Relaxed structures: Ti5Ge3N

In Ti5Ge3N, one N atom in 4 was replaced by C or S. All runs used one cell of 36 atoms, in which the atoms and the lattice relaxed.

Ti5Ge3N (P63/mcm), relaxed in r2SCAN+SOC:
{"group": "P6_3/mcm", "cell": {"a": 7.493, "c": 5.242}, "sites": [["Ge", "6g", 0, 0.4071, 0.75], ["N", "2b", 0, 0, 0], ["Ti", "4d", "1/3", "2/3", 0], ["Ti", "6g", 0, 0.226, 0.25]]}

C substituting for N in Ti5Ge3N (P63/mcm), 1 in 4, relaxed in r2SCAN:
{"group": "P-31m", "cell": {"a": 7.501, "c": 10.51}, "sites": [["C", "1a", 0, 0, 0], ["Ge", "6k", 0, 0.4063, 0.8755], ["Ge", "6k", 0, 0.407, 0.375], ["N", "1b", 0, 0, 0.5], ["N", "2e", 0, 0, 0.2519], ["Ti", "2c", "1/3", "2/3", 0], ["Ti", "2d", "1/3", "2/3", 0.5], ["Ti", "4h", "1/3", "2/3", 0.25], ["Ti", "6k", 0, 0.2259, 0.6244], ["Ti", "6k", 0, 0.2259, 0.1266]]}

C substituting for N in Ti5Ge3N (P63/mcm), 1 in 4, relaxed in PBEsol:
{"group": "P-31m", "cell": {"a": 7.452, "c": 10.416}, "sites": [["C", "1a", 0, 0, 0], ["Ge", "6k", 0, 0.4061, 0.8756], ["Ge", "6k", 0, 0.407, 0.3751], ["N", "1b", 0, 0, 0.5], ["N", "2e", 0, 0, 0.2516], ["Ti", "2c", "1/3", "2/3", 0], ["Ti", "2d", "1/3", "2/3", 0.5], ["Ti", "4h", "1/3", "2/3", 0.25], ["Ti", "6k", 0, 0.2256, 0.6246], ["Ti", "6k", 0, 0.2262, 0.1266]]}

C substituting for N in Ti5Ge3N (P63/mcm), 1 in 4, relaxed in r2SCAN+SOC:
{"group": "P-31m", "cell": {"a": 7.5, "c": 10.51}, "sites": [["C", "1a", 0, 0, 0], ["Ge", "6k", 0, 0.4063, 0.8755], ["Ge", "6k", 0, 0.4071, 0.375], ["N", "1b", 0, 0, 0.5], ["N", "2e", 0, 0, 0.2519], ["Ti", "2c", "1/3", "2/3", 0], ["Ti", "2d", "1/3", "2/3", 0.5], ["Ti", "4h", "1/3", "2/3", 0.25], ["Ti", "6k", 0, 0.2259, 0.6244], ["Ti", "6k", 0, 0.226, 0.1266]]}

S substituting for N in Ti5Ge3N (P63/mcm), 1 in 4, relaxed in r2SCAN:
{"group": "P-31m", "cell": {"a": 7.513, "c": 10.701}, "sites": [["Ge", "6k", 0, 0.4052, 0.8746], ["Ge", "6k", 0, 0.4082, 0.3765], ["N", "1b", 0, 0, 0.5], ["N", "2e", 0, 0, 0.2581], ["S", "1a", 0, 0, 0], ["Ti", "2c", "1/3", "2/3", 0], ["Ti", "2d", "1/3", "2/3", 0.5], ["Ti", "4h", "1/3", "2/3", 0.2505], ["Ti", "6k", 0, 0.2267, 0.6203], ["Ti", "6k", 0, 0.239, 0.1463]]}

S substituting for N in Ti5Ge3N (P63/mcm), 1 in 4, relaxed in PBEsol:
{"group": "P-31m", "cell": {"a": 7.462, "c": 10.599}, "sites": [["Ge", "6k", 0, 0.4048, 0.8751], ["Ge", "6k", 0, 0.4082, 0.3765], ["N", "1b", 0, 0, 0.5], ["N", "2e", 0, 0, 0.2577], ["S", "1a", 0, 0, 0], ["Ti", "2c", "1/3", "2/3", 0], ["Ti", "2d", "1/3", "2/3", 0.5], ["Ti", "4h", "1/3", "2/3", 0.2505], ["Ti", "6k", 0, 0.2261, 0.6206], ["Ti", "6k", 0, 0.2391, 0.1452]]}

S substituting for N in Ti5Ge3N (P63/mcm), 1 in 4, relaxed in r2SCAN+SOC:
{"group": "P-31m", "cell": {"a": 7.511, "c": 10.706}, "sites": [["Ge", "6k", 0, 0.4053, 0.8747], ["Ge", "6k", 0, 0.4083, 0.3765], ["N", "1b", 0, 0, 0.5], ["N", "2e", 0, 0, 0.2582], ["S", "1a", 0, 0, 0], ["Ti", "2c", "1/3", "2/3", 0], ["Ti", "2d", "1/3", "2/3", 0.5], ["Ti", "4h", "1/3", "2/3", 0.2505], ["Ti", "6k", 0, 0.2268, 0.6201], ["Ti", "6k", 0, 0.2389, 0.1465]]}
